Relaxed structures from a DFT study of Sb substituting for Si at the Σ5 (310)[001] symmetric tilt grain boundary in fluorite NiSi2

They can include metastable forms and reference structures, such as a clean host or a free molecule. Learned potentials proposed many of the starting structures, and made any amorphous part.

A slab (Ni56SbSi111), relaxed in r2SCAN with the first 26 atoms held:
168
Lattice="5.3861 8.5162 0 -5.3861 8.5162 0 0 0 37.64" pbc="T T F"
Ni -0.23 6.217 18.13
Ni -0.23 14.733 18.13
Si -4.056 10.479 18.212
Si 1.33 10.479 18.212
Si -1.439 10.577 18.234
Si 3.947 10.577 18.234
Si -1.525 4.531 19.101
Si -1.525 13.046 19.101
Si 1.354 4.805 19.171
Ni -2.628 8.946 19.198
Ni 2.758 8.946 19.198
Si 1.354 13.321 19.171
Ni -4.043 7.02 19.839
Si -1.496 6.996 19.829
Ni 1.343 7.019 19.839
Si 3.89 6.996 19.829
Si 0.082 2.97 19.974
Si 0.082 11.487 19.974
Ni -2.606 5.163 21.07
Ni 2.78 5.162 21.07
Si -3.947 8.991 21.174
Si 1.439 8.991 21.174
Si -1.452 9.127 21.224
Si 3.934 9.127 21.224
Ni 0.034 2.175 22.011
Ni 0.034 10.691 22.011
Sb 0.694 1.773 6.039
Si 2.558 12.735 6.52
Si 2.334 3.812 6.661
Si 1.234 10.947 7.236
Si -0.862 3.252 7.58
Si -1.018 11.732 7.63
Si 0.83 13.425 8.021
Si 0.837 4.843 8.141
Ni -0.108 9.503 8.211
Ni -0.113 0.956 8.252
Si 1.343 7.845 8.893
Si -4.007 7.895 8.897
Si -1.568 7.86 8.911
Si 3.784 7.867 8.906
Ni 2.567 12.005 8.939
Ni -2.786 12.052 9.09
Ni -0.045 14.737 9.717
Ni -0.059 6.217 9.768
Si -4.155 10.388 9.805
Si -1.471 10.358 9.809
Si 1.241 10.37 9.816
Si 3.931 10.363 9.795
Si -1.474 4.515 10.515
Si 1.246 4.474 10.623
Si -1.44 13.049 10.586
Si 1.246 12.98 10.558
Ni -2.803 8.748 10.795
Ni 2.555 8.757 10.786
Si -4.176 7.043 11.435
Si -1.435 7.028 11.419
Si 3.952 7.039 11.385
Ni -0.133 2.796 11.516
Si 1.196 7.056 11.47
Ni -0.092 11.301 11.507
Ni -2.817 5.358 12.304
Ni 2.58 5.394 12.342
Si -4.179 9.622 12.356
Si -1.456 9.638 12.366
Si 1.214 9.609 12.388
Si 3.918 9.63 12.361
Si -1.483 3.669 13.134
Si 1.235 3.676 13.149
Si -1.473 12.186 13.121
Ni -0.156 7.915 13.198
Si 1.247 12.175 13.155
Ni -0.146 16.423 13.165
Si -1.508 6.235 14.013
Si 1.226 6.248 14.015
Si 3.888 6.252 14.035
Ni -2.815 10.509 14.043
Si 1.222 14.752 13.99
Ni 2.579 10.495 14.064
Ni -0.131 4.537 14.804
Ni -0.128 13.045 14.797
Si -4.179 8.798 14.857
Si -1.479 8.798 14.887
Si 1.206 8.797 14.879
Si 3.923 8.788 14.88
Si -1.449 2.858 15.703
Si 1.213 2.863 15.701
Ni -2.87 7.127 15.72
Ni 2.525 7.135 15.741
Si -1.455 11.372 15.698
Si 1.212 11.376 15.704
Ni -0.091 1.147 16.545
Si -1.499 5.408 16.483
Si 1.183 5.405 16.523
Si -1.496 13.921 16.482
Si 1.182 13.92 16.519
Ni -0.1 9.667 16.55
Ni -2.829 12.255 17.334
Ni 2.557 12.255 17.335
Si -1.477 7.991 17.387
Si 3.915 7.997 17.395
Si -4.136 7.937 17.599
Si 1.251 7.94 17.603
Si -4.003 6.657 22.083
Si 1.383 6.657 22.082
Si -1.304 6.676 22.176
Si 4.083 6.675 22.176
Si -1.335 3.993 22.71
Si 1.429 3.998 22.71
Si -1.335 12.508 22.71
Si 1.429 12.514 22.709
Ni -2.646 8.309 23.074
Ni 2.741 8.308 23.074
Ni 0.049 5.705 23.704
Si -4.003 10.022 23.746
Si 1.383 10.021 23.745
Ni 0.049 14.22 23.704
Si -1.296 10.026 23.768
Si 4.09 10.026 23.768
Si -4.014 7.402 24.64
Si 1.372 7.401 24.641
Ni -2.652 11.721 24.56
Ni 2.735 11.721 24.56
Si -1.278 7.415 24.668
Si 4.108 7.415 24.669
Ni 0.054 0.625 25.443
Si -1.29 4.853 25.392
Si 1.382 4.852 25.398
Ni 0.054 9.141 25.442
Si -1.29 13.37 25.392
Si 1.382 13.368 25.397
Si -1.314 2.316 26.28
Si 1.407 2.316 26.28
Ni -2.649 6.518 26.289
Ni 2.737 6.518 26.29
Si -1.313 10.832 26.279
Si 1.407 10.832 26.28
Ni 0.044 3.991 27.086
Si -3.963 8.267 27.103
Si -1.329 8.267 27.103
Si 1.423 8.267 27.103
Si 4.057 8.267 27.104
Ni 0.044 12.507 27.086
Ni -2.643 9.943 27.924
Ni 2.743 9.943 27.924
Si -1.293 5.671 27.983
Si 1.382 5.671 27.983
Si -1.293 14.187 27.983
Si 1.383 14.187 27.982
Ni 0.044 7.412 28.638
Ni 0.044 15.928 28.638
Si -1.334 3.157 28.884
Si 1.426 3.154 28.878
Si -1.333 11.673 28.884
Si 1.425 11.671 28.878
Ni -2.649 4.892 29.619
Ni 2.737 4.891 29.619
Si -3.997 9.034 29.714
Si -1.296 9.036 29.721
Si 1.389 9.034 29.715
Si 4.09 9.036 29.721
Ni 0.048 2.183 30.316
Ni 0.048 10.699 30.316
Si -1.157 6.489 30.468
Si 1.247 6.487 30.469
Si -1.157 15.006 30.468
Si 1.246 15.003 30.469
Ni -2.649 7.998 31.14
Ni 2.737 7.998 31.14

A slab (Ni56SbSi111), relaxed in r2SCAN with the first 26 atoms held:
168
Lattice="5.3861 8.5162 0 -5.3861 8.5162 0 0 0 37.64" pbc="T T F"
Ni -0.23 6.217 18.13
Ni -0.23 14.733 18.13
Si -4.056 10.479 18.212
Si 1.33 10.479 18.212
Si -1.439 10.577 18.234
Si 3.947 10.577 18.234
Si -1.525 4.531 19.101
Si -1.525 13.046 19.101
Si 1.354 4.805 19.171
Ni -2.628 8.946 19.198
Ni 2.758 8.946 19.198
Si 1.354 13.321 19.171
Ni -4.043 7.02 19.839
Si -1.496 6.996 19.829
Ni 1.343 7.019 19.839
Si 3.89 6.996 19.829
Si 0.082 2.97 19.974
Si 0.082 11.487 19.974
Ni -2.606 5.163 21.07
Ni 2.78 5.162 21.07
Si -3.947 8.991 21.174
Si 1.439 8.991 21.174
Si -1.452 9.127 21.224
Si 3.934 9.127 21.224
Ni 0.034 2.175 22.011
Ni 0.034 10.691 22.011
Si 2.52 4.151 6.415
Si 2.535 12.702 6.437
Si 1.212 2.36 7.128
Si 1.282 10.915 7.229
Si -0.982 3.236 7.584
Si -0.986 11.675 7.554
Si 0.807 4.892 7.972
Si 0.835 13.412 7.996
Ni -0.128 0.986 8.165
Ni -0.076 9.47 8.16
Si -3.969 7.933 8.837
Ni -2.937 11.915 8.841
Si -1.571 7.847 8.867
Si 1.37 7.846 8.883
Si 3.791 7.889 8.883
Ni 2.556 12.026 8.943
Ni -0.078 6.206 9.703
Si -1.464 10.284 9.723
Ni 0.051 14.853 9.653
Si -4.2 10.337 9.811
Si 1.228 10.37 9.794
Si 3.906 10.362 9.761
Sb -1.476 13.092 10.375
Si 1.126 4.437 10.54
Si -1.473 4.516 10.523
Si 1.334 13.023 10.562
Ni -2.809 8.769 10.77
Ni 2.553 8.776 10.765
Si -1.435 7.044 11.384
Si -4.157 7.066 11.446
Si 1.179 7.062 11.422
Si 3.972 7.144 11.418
Ni -0.15 2.764 11.492
Ni -0.088 11.287 11.488
Ni -2.795 5.385 12.318
Ni 2.528 5.405 12.326
Si -4.171 9.621 12.371
Si 1.212 9.616 12.375
Si 3.903 9.634 12.372
Si -1.469 9.652 12.36
Si -1.481 3.669 13.131
Si 1.221 3.668 13.134
Si 1.241 12.193 13.139
Ni -0.159 7.922 13.166
Si -1.486 12.177 13.159
Ni -0.137 16.433 13.184
Si 3.878 6.247 14.015
Si -1.5 6.25 14.021
Si 1.207 6.255 14.003
Si 1.23 14.759 13.999
Ni -2.824 10.508 14.054
Ni 2.566 10.506 14.055
Ni -0.131 4.535 14.798
Ni -0.125 13.055 14.797
Si -4.178 8.801 14.873
Si -1.478 8.798 14.876
Si 1.201 8.8 14.863
Si 3.913 8.797 14.883
Si -1.456 2.858 15.7
Si 1.207 2.865 15.706
Ni -2.863 7.132 15.727
Ni 2.518 7.134 15.724
Si -1.454 11.376 15.7
Si 1.209 11.38 15.706
Ni -0.099 1.149 16.547
Si -1.498 5.408 16.482
Si 1.182 5.404 16.518
Ni -0.101 9.665 16.542
Si -1.498 13.926 16.48
Si 1.183 13.922 16.52
Ni -2.828 12.258 17.334
Ni 2.556 12.258 17.336
Si -1.475 7.993 17.391
Si 3.909 7.993 17.391
Si -4.135 7.938 17.601
Si 1.249 7.939 17.6
Si -4.003 6.657 22.082
Si 1.384 6.657 22.082
Si -1.303 6.675 22.176
Si 4.083 6.675 22.176
Si -1.335 3.992 22.71
Si 1.43 3.997 22.709
Si -1.335 12.508 22.71
Si 1.43 12.513 22.709
Ni -2.645 8.307 23.074
Ni 2.741 8.307 23.074
Ni 0.05 5.703 23.704
Si -4.002 10.021 23.745
Si 1.384 10.021 23.745
Ni 0.05 14.219 23.704
Si -1.295 10.025 23.768
Si 4.091 10.025 23.768
Si -4.013 7.4 24.64
Si 1.373 7.4 24.64
Ni -2.65 11.72 24.56
Ni 2.736 11.72 24.56
Si -1.278 7.414 24.668
Si 4.108 7.414 24.668
Ni 0.055 0.623 25.442
Si -1.289 4.852 25.392
Si 1.383 4.85 25.397
Ni 0.055 9.139 25.442
Si -1.289 13.368 25.392
Si 1.383 13.367 25.397
Si -1.312 2.314 26.279
Si 1.409 2.315 26.279
Ni -2.648 6.516 26.289
Ni 2.738 6.517 26.289
Si -1.312 10.83 26.279
Si 1.409 10.831 26.279
Ni 0.045 3.989 27.086
Si -3.962 8.265 27.102
Si -1.328 8.265 27.103
Si 1.425 8.265 27.102
Si 4.058 8.265 27.103
Ni 0.046 12.505 27.086
Ni -2.642 9.941 27.924
Ni 2.744 9.941 27.923
Si -1.292 5.67 27.982
Si 1.384 5.669 27.981
Si -1.292 14.185 27.982
Si 1.384 14.185 27.982
Ni 0.046 7.41 28.637
Ni 0.045 15.926 28.637
Si -1.332 3.156 28.884
Si 1.427 3.152 28.877
Si -1.332 11.671 28.883
Si 1.427 11.669 28.878
Ni -2.648 4.89 29.619
Ni 2.738 4.89 29.618
Si -3.995 9.032 29.714
Si -1.295 9.034 29.72
Si 1.391 9.033 29.713
Si 4.091 9.034 29.719
Ni 0.05 2.181 30.315
Ni 0.05 10.698 30.315
Si -1.154 6.487 30.467
Si 1.249 6.485 30.468
Si -1.156 15.004 30.467
Si 1.247 15.001 30.468
Ni -2.647 7.995 31.138
Ni 2.739 7.998 31.139
